Relaxed surfaces of LaCo2Al9 (P6/mmm)

Miller indices refer to the conventional cell with roughly a = 7.8 Å, c = 3.9 Å. A slab's termination, or an adsorbate's site, needn't be the most stable one. Unless it was free, the lattice is the bulk crystal's, which may come from another functional.

A (10-10) slab (36 Al, 8 Co and 4 La atoms), relaxed in PBEsol:
48
Lattice="3.8659 0 0 0 15.5634 0 0 0 29.1183" pbc="T T F"
Al 0 3.273 7.623
La 0 0.065 8.533
Al 1.933 13.065 9.155
Al 1.933 2.476 9.343
Al 1.933 5.204 9.284
Al 1.933 10.378 9.293
Co 0 11.718 9.941
Co 0 3.889 9.959
Al 1.933 7.793 10.562
Al 1.933 0.041 10.879
Al 0 5.885 11.088
Al 0 9.723 11.055
Al 0 13.6 11.195
Al 0 2.05 11.311
Al 1.933 3.947 11.722
Al 1.933 11.703 11.675
Co 0 0.014 12.331
Co 0 7.815 12.304
Al 1.933 6.426 13.072
Al 1.933 9.223 13.058
Al 1.933 1.477 13.186
Al 1.933 14.112 13.157
La 0 4.098 14.559
Al 0 7.836 14.559
La 0 11.56 14.559
Al 0 15.554 14.559
Al 1.933 1.477 15.932
Al 1.933 6.426 16.046
Al 1.933 14.112 15.962
Al 1.933 9.223 16.06
Co 0 0.014 16.788
Co 0 7.815 16.814
Al 1.933 3.947 17.397
Al 1.933 11.703 17.443
Al 0 2.05 17.808
Al 0 13.6 17.924
Al 0 5.885 18.03
Al 0 9.723 18.063
Al 1.933 0.041 18.239
Al 1.933 7.793 18.557
Co 0 3.889 19.16
Co 0 11.718 19.177
Al 1.933 2.476 19.775
Al 1.933 5.204 19.834
Al 1.933 10.378 19.826
Al 1.933 13.065 19.964
La 0 0.065 20.586
Al 0 3.273 21.495

A (10-10) slab (18 Al, 4 Co and 2 La atoms), relaxed in PBEsol with the first 10 atoms held:
24
Lattice="3.8659 0 0 0 7.7817 0 0 0 27.688" pbc="T T F"
Al 1.933 2.477 11.698
Al 1.933 5.304 11.698
La 0 0 13.129
Al 0 3.891 13.129
Al 1.933 2.477 14.559
Al 1.933 5.304 14.559
Co 0 3.891 15.375
Al 1.933 0 15.99
Al 0 1.945 16.498
Al 0 5.836 16.498
Al 1.933 1.324 7.938
Al 1.933 6.458 7.938
Co 0 0 8.607
Al 1.933 3.891 9.198
Al 0 1.973 9.71
Al 0 5.808 9.71
Al 1.933 0 10.335
Co 0 3.891 10.904
Al 1.933 3.891 16.881
Co 0 0 17.681
Al 1.933 1.373 18.497
Al 1.933 6.409 18.497
La 0 3.891 19.258
Al 0 0 20.086

A (20-21) slab (45 Al, 10 Co and 5 La atoms), relaxed in PBEsol:
60
Lattice="7.7817 0 0 3.8909 10.2566 0 0 0 27.5735" pbc="T T F"
Co 7.782 2.924 7.961
Al 7.782 0.531 8.162
Al 2.107 2.177 8.317
Al 5.675 2.177 8.317
Al 6.438 4.847 8.443
Al 9.125 4.847 8.443
Al 7.782 7.446 8.538
Al 6.336 9.741 8.918
Al 9.227 9.741 8.918
La 3.891 7.194 9.045
Co 3.891 1.435 9.524
Al 3.891 3.943 9.507
Al 7.782 3.182 10.287
Co 7.782 5.917 10.335
Al 6.395 7.848 11.025
Al 9.169 7.848 11.025
Al 1.927 5.057 11.155
Al 5.855 5.057 11.155
Al 7.782 10.241 11.244
Al 2.468 2.354 11.359
Al 5.314 2.354 11.359
La 3.891 10.097 11.54
Co 3.891 4.374 12.057
Al 3.891 6.849 12.171
Al 7.782 6.23 12.8
Co 7.782 8.779 12.962
Al 2.481 0.547 13.638
Al 5.301 0.547 13.638
Al 3.891 2.914 13.787
La 7.782 2.914 13.787
Al 5.836 8.043 13.787
Al 9.727 8.043 13.787
Al 2.481 5.282 13.936
Al 5.301 5.282 13.936
Co 3.891 7.306 14.612
Al 3.891 9.855 14.773
Al 7.782 9.236 15.402
Co 3.891 1.455 15.517
La 7.782 5.988 16.033
Al 2.468 3.475 16.215
Al 5.314 3.475 16.215
Al 3.891 5.844 16.33
Al 1.927 0.771 16.419
Al 5.855 0.771 16.419
Al 5.278 8.237 16.548
Al 10.286 8.237 16.548
Co 3.891 10.169 17.238
Al 7.782 2.646 17.287
Co 3.891 4.394 18.049
Al 3.891 1.885 18.066
La 7.782 8.891 18.528
Al 2.446 6.344 18.656
Al 5.336 6.344 18.656
Al 3.891 8.639 19.036
Al 1.343 0.982 19.131
Al 6.438 0.982 19.131
Al 2.107 3.652 19.256
Al 5.675 3.652 19.256
Al 7.782 5.297 19.412
Co 7.782 2.904 19.613

A (11-20) slab (27 Al, 6 Co and 3 La atoms), relaxed in PBEsol:
36
Lattice="3.8659 0 0 0 13.4783 0 0 0 27.3126" pbc="T T F"
Al 0 4.006 7.974
Al 1.933 1.498 8.414
Al 1.933 11.996 8.434
Co 0 2.288 9.648
Al 0 13.458 9.627
Al 1.933 9.571 9.694
Co 0 11.164 9.67
Al 1.933 3.892 9.834
La 0 6.648 10.182
Al 1.933 1.365 11.147
Al 1.933 12.012 11.157
Al 0 3.242 11.715
Al 0 10.095 11.668
Al 1.933 5.202 12.298
Al 1.933 8.182 12.281
Al 1.933 2.752 13.656
Co 0 4.432 13.656
Al 0 6.701 13.656
Co 0 8.965 13.656
Al 1.933 10.612 13.656
La 0 13.378 13.656
Al 1.933 5.202 15.014
Al 1.933 8.182 15.031
Al 0 3.242 15.597
Al 0 10.095 15.645
Al 1.933 1.365 16.166
Al 1.933 12.012 16.156
La 0 6.648 17.131
Al 1.933 3.892 17.478
Al 1.933 9.571 17.619
Co 0 11.164 17.642
Co 0 2.288 17.665
Al 0 13.458 17.685
Al 1.933 1.498 18.899
Al 1.933 11.996 18.879
Al 0 4.006 19.339

A (10-11) slab (72 Al, 16 Co and 8 La atoms), relaxed in PBEsol:
96
Lattice="7.7817 0 0 0 15.5386 0 0 0 29.0534" pbc="T T F"
Al 3.891 0.308 7.811
La 0 0.288 8.188
Al 0 3.548 8.516
Al 3.891 11.43 8.7
Al 2.429 2.354 8.864
Al 5.353 2.354 8.864
Co 3.891 13.811 8.924
Co 0 5.881 9.073
Al 1.769 12.915 9.085
Al 6.013 12.915 9.085
Al 2.11 5.053 9.191
Al 5.672 5.053 9.191
Al 1.571 10.188 9.166
Al 6.211 10.188 9.166
Co 0 11.748 10.018
Co 3.891 3.928 10.068
Al 1.395 7.569 10.075
Al 6.387 7.569 10.075
Al 2.497 15.358 10.2
Al 5.284 15.358 10.2
Al 3.891 6.236 10.881
Al 0 14.032 10.903
Al 3.891 1.991 11.202
Al 0 9.739 11.223
Al 3.891 13.101 11.249
Al 0 5.332 11.346
La 3.891 9.333 11.375
La 0 1.744 11.465
Al 1.462 11.897 12.012
Al 6.32 11.897 12.012
Al 2.456 4.15 12.11
Al 5.326 4.15 12.11
Co 3.891 0.033 12.308
Co 0 7.756 12.287
Al 1.971 6.786 12.749
Al 5.811 6.786 12.749
Al 1.991 14.488 12.813
Al 5.79 14.488 12.813
Co 3.891 5.81 13.428
Co 0 13.582 13.352
Al 2.49 1.665 13.611
Al 5.292 1.665 13.611
Al 1.416 9.419 13.59
Al 6.366 9.419 13.59
Al 0 0.371 14.316
Al 3.891 8.169 14.353
Al 0 11.608 14.479
La 3.891 11.669 14.45
La 0 3.795 14.603
Al 3.891 3.856 14.575
Al 0 7.295 14.7
Al 3.891 15.093 14.737
Al 1.401 13.799 15.443
Al 6.381 13.799 15.443
Al 2.475 6.045 15.464
Al 5.307 6.045 15.464
Co 0 9.654 15.625
Co 3.891 1.882 15.701
Al 1.9 0.976 16.241
Al 5.882 0.976 16.241
Al 1.92 8.678 16.305
Al 5.861 8.678 16.305
Co 0 15.431 16.745
Co 3.891 7.708 16.767
Al 1.435 11.314 16.944
Al 6.347 11.314 16.944
Al 2.429 3.567 17.041
Al 5.353 3.567 17.041
La 3.891 13.72 17.588
La 0 6.131 17.679
Al 3.891 10.132 17.707
Al 0 2.363 17.804
Al 3.891 5.725 17.831
Al 0 13.473 17.851
Al 3.891 1.432 18.15
Al 0 9.228 18.172
Al 1.394 0.106 18.854
Al 6.388 0.106 18.854
Co 3.891 3.716 19.036
Al 2.496 7.895 18.978
Al 5.286 7.895 18.978
Co 0 11.536 18.985
Al 2.32 5.275 19.888
Al 5.462 5.275 19.888
Al 1.781 10.411 19.862
Al 6 10.411 19.862
Al 2.122 2.549 19.968
Al 5.66 2.549 19.968
Co 3.891 9.583 19.981
Co 0 1.653 20.13
Al 1.462 13.11 20.189
Al 6.32 13.11 20.189
Al 0 4.033 20.354
Al 3.891 11.915 20.538
La 3.891 15.176 20.866
Al 0 15.156 21.242

A (30-31) slab (54 Al, 12 Co and 6 La atoms), relaxed in PBEsol with the first 28 atoms held:
72
Lattice="7.7817 0 0 3.8909 13.4136 0 0 0 27.2938" pbc="T T F"
La 0 0 11.705
Al 3.891 0 11.705
Co 3.891 4.471 11.705
Co 7.782 8.942 11.705
Al 6.368 11.024 11.97
Al 9.195 11.024 11.97
Al 7.782 6.451 12.145
Al 5.836 8.378 12.676
Al 9.727 8.378 12.676
Al 3.891 10.305 13.207
Al 2.477 5.733 13.381
Al 5.304 5.733 13.381
Al 3.891 3.343 13.647
La 7.782 3.343 13.647
Co 3.891 7.814 13.647
Co 7.782 12.285 13.647
Al 2.477 0.953 13.912
Al 5.304 0.953 13.912
Al 7.782 9.794 14.087
Al 5.836 11.721 14.618
Al 9.727 11.721 14.618
Al 7.782 0.234 15.149
Al 5.304 9.075 15.324
Al 10.259 9.075 15.324
Co 3.891 2.214 15.589
Al 3.891 6.685 15.589
La 7.782 6.685 15.589
Co 3.891 11.156 15.589
Al 7.782 6.744 7.712
Co 7.782 2.212 7.964
Al 1.347 4.198 8.067
Al 6.435 4.198 8.067
La 3.891 6.322 8.35
Al 3.891 13.254 8.411
Al 2.091 1.543 8.453
Al 5.691 1.543 8.453
Al 3.891 3.457 9.312
Al 6.351 12.425 9.49
Al 9.213 12.425 9.49
Al 7.782 10.096 9.597
Co 3.891 1.041 9.745
Co 7.782 5.605 9.76
Al 6.396 7.696 9.985
Al 9.167 7.696 9.985
La 3.891 10.074 10.015
Al 7.782 2.991 10.181
Al 1.921 4.97 10.727
Al 5.861 4.97 10.727
Al 2.47 2.338 11.392
Al 5.312 2.338 11.392
Al 3.891 6.937 11.35
Al 2.484 4.323 15.92
Al 5.297 4.323 15.92
Al 7.782 13.173 16.081
Al 1.935 1.682 16.578
Al 5.847 1.682 16.578
Al 7.782 3.724 17.053
La 7.782 10.103 17.226
Al 5.253 12.471 17.314
Al 10.311 12.471 17.314
Co 7.782 1.078 17.55
Co 3.891 5.622 17.535
Al 3.891 9.987 17.676
Al 2.461 7.64 17.809
Al 5.32 7.64 17.809
Al 3.891 3.064 18.01
Al 2.117 5.062 18.832
Al 5.664 5.062 18.832
Al 7.782 6.761 18.869
Al 1.334 2.448 19.085
Al 6.448 2.448 19.085
Co 7.782 4.418 19.325

A (11-21) slab (36 Al, 8 Co and 4 La atoms), relaxed in PBEsol with the first 18 atoms held:
48
Lattice="8.6891 0 0 -1.7645 8.5081 0 0 0 25.6134" pbc="T T F"
La 0 0 10.937
Co 5.205 2.836 10.937
Al 3.462 4.254 10.937
Co 1.72 5.672 10.937
Al 6.065 5.185 11.312
Al 3.846 6.991 11.312
Al 5.205 1.057 12.309
Al 7.33 2.862 12.309
Al -0.022 5.311 12.309
Al 1.314 7.759 12.309
Al 4.799 3.63 13.305
Al 2.58 5.436 13.305
La 1.72 2.113 13.68
Co 6.925 4.949 13.68
Al 5.182 6.367 13.68
Co 3.44 7.785 13.68
Al 7.33 0.597 14.055
Al -0.905 7.299 14.055
Al 1.796 2.207 7.695
Al 7.982 1.318 8.065
Al -0.33 8.083 8.065
Co 3.488 0.799 8.286
Co 0.074 3.578 8.286
Al 4.288 3.02 8.504
Al 2.086 4.812 8.504
La 5.073 6.233 8.587
Al 6.83 3.34 9.389
Al 1.884 7.366 9.389
Al 5.637 0.776 9.453
Al -0.385 5.677 9.453
Al 3.047 1.491 10.501
Al 0.841 3.286 10.501
Al 6.967 3.159 15.035
Al 1.678 7.464 15.035
Al 4.8 1.368 15.052
Al 0.365 4.977 15.052
Al 6.57 5.742 16.154
Al 4.288 7.599 16.154
La 3.499 4.299 16.287
Co 6.892 1.39 16.413
Co -0.039 7.031 16.413
Al 6.873 8.445 16.623
Al 2.517 0.894 16.807
Al 0.364 2.646 16.807
Al 6.57 3.397 17.727
Al 1.992 7.123 17.727
Al 5.008 1.167 17.803
Al 0.125 5.14 17.803

A (21-30) slab (45 Al, 10 Co and 5 La atoms), relaxed in PBEsol with the first 22 atoms held:
60
Lattice="3.8659 0 0 0 20.5885 0 0 0 29.1451" pbc="T T F"
Co 0 4.412 12.45
Al 1.933 2.809 12.758
Al 1.933 15.108 12.914
Al 1.933 8.289 13.143
La 0 0 13.299
Al 0 10.294 13.299
Al 1.933 12.299 13.455
Al 1.933 5.48 13.684
Al 1.933 17.779 13.84
Co 0 16.177 14.148
Al 0 3.677 14.573
Al 0 13.971 14.573
Co 0 11.765 14.997
Al 1.933 10.162 15.306
Al 1.933 1.873 15.461
Al 1.933 15.642 15.69
La 0 7.353 15.846
Al 0 17.647 15.846
Al 1.933 19.652 16.002
Al 1.933 12.833 16.231
Al 1.933 4.544 16.387
Co 0 2.941 16.695
Al 1.933 0.405 7.902
Al 0 15.574 8.448
Al 1.933 18.09 8.444
Al 1.933 3.029 8.627
La 0 5.731 8.89
Co 0 1.48 8.955
Al 0 9.672 9.297
Al 0 19.803 9.35
Co 0 17.545 9.821
Al 1.933 7.862 10.347
Al 1.933 15.991 10.267
Al 1.933 0.92 10.581
Al 0 2.891 10.729
La 0 13.303 10.993
Al 1.933 4.899 11.052
Al 1.933 18.721 11.106
Al 1.933 10.468 11.233
Co 0 8.862 11.547
Al 0 16.963 12.016
Al 0 6.666 12.085
Al 0 0.715 17.193
Al 0 11.054 17.156
Co 0 19.048 17.656
Al 1.933 17.437 17.806
Al 1.933 9.296 18.011
La 0 14.635 18.057
Al 1.933 2.388 18.298
Al 0 4.403 18.431
Al 1.933 6.508 18.494
Al 1.933 20.067 18.694
Al 1.933 11.981 19.007
Co 0 10.44 19.327
Al 0 17.687 19.638
Al 0 8.201 19.772
Co 0 5.945 20.105
Al 1.933 4.465 20.311
Al 1.933 9.865 20.677
Al 1.933 6.959 21.189

A (21-31) slab (45 Al, 10 Co and 5 La atoms), relaxed in PBEsol with the first 20 atoms held:
60
Lattice="8.6891 0 0 -0.0445 10.9697 0 0 0 26.2749" pbc="T T F"
Al 6.519 6.839 11.332
Co 8.645 8.21 11.365
Al 4.799 2.349 11.462
La 3.44 5.464 12.074
Al 3.418 10.949 12.074
Al 2.081 8.578 12.686
Co 6.925 2.718 12.783
Al 0.361 4.089 12.816
Al 6.065 0.349 13.007
Al 8.667 1.345 13.137
Al 8.645 6.83 13.137
Al 2.58 2.34 13.268
Al 8.239 9.57 13.459
Co 1.676 10.941 13.492
Al 6.519 5.081 13.589
Al 5.182 2.711 14.201
La 5.16 8.195 14.201
Al 3.846 0.34 14.813
Co 8.645 5.45 14.91
Al 2.081 6.821 14.943
La 8.331 10.784 8.402
Al 7.398 3.185 8.49
Al 5.22 6.749 8.481
Al 5.442 9.554 8.506
Co 3.491 8.218 8.629
Al 5.218 1.443 8.708
Al 2.704 5.949 8.907
Al 7.696 7.7 8.988
Al 4.814 4.106 9.176
Co 6.928 5.434 9.243
Al 3.017 10.562 9.21
Al 1.56 8.257 9.738
La 1.85 2.63 10.136
Al 0.368 5.778 10.448
Co 5.199 0.039 10.618
Al 7.283 1.396 10.751
Al 4.252 8.539 10.832
Al 6.886 4.134 11.036
Al 6.832 9.539 11.018
Al 0.818 10.549 11.219
Al 7.791 3.094 15.165
Al 1.715 9.545 15.248
Al 1.692 4.067 15.314
Al 4.32 5.12 15.397
Co 3.435 2.666 15.647
Al 1.359 1.344 15.653
Al 8.223 7.815 15.666
La 6.939 10.957 16.202
Al 6.97 5.445 16.456
Al 5.55 3.143 16.987
Co 1.627 8.207 17.041
Al 3.819 9.488 17.054
Al 0.874 5.916 17.222
Al 3.628 1.16 17.442
Al 5.953 7.758 17.538
Al 3.106 4.154 17.633
Co 5.089 5.443 17.638
Al 3.367 6.886 17.726
Al 1.372 10.519 17.78
Al 8.363 8.507 18.276
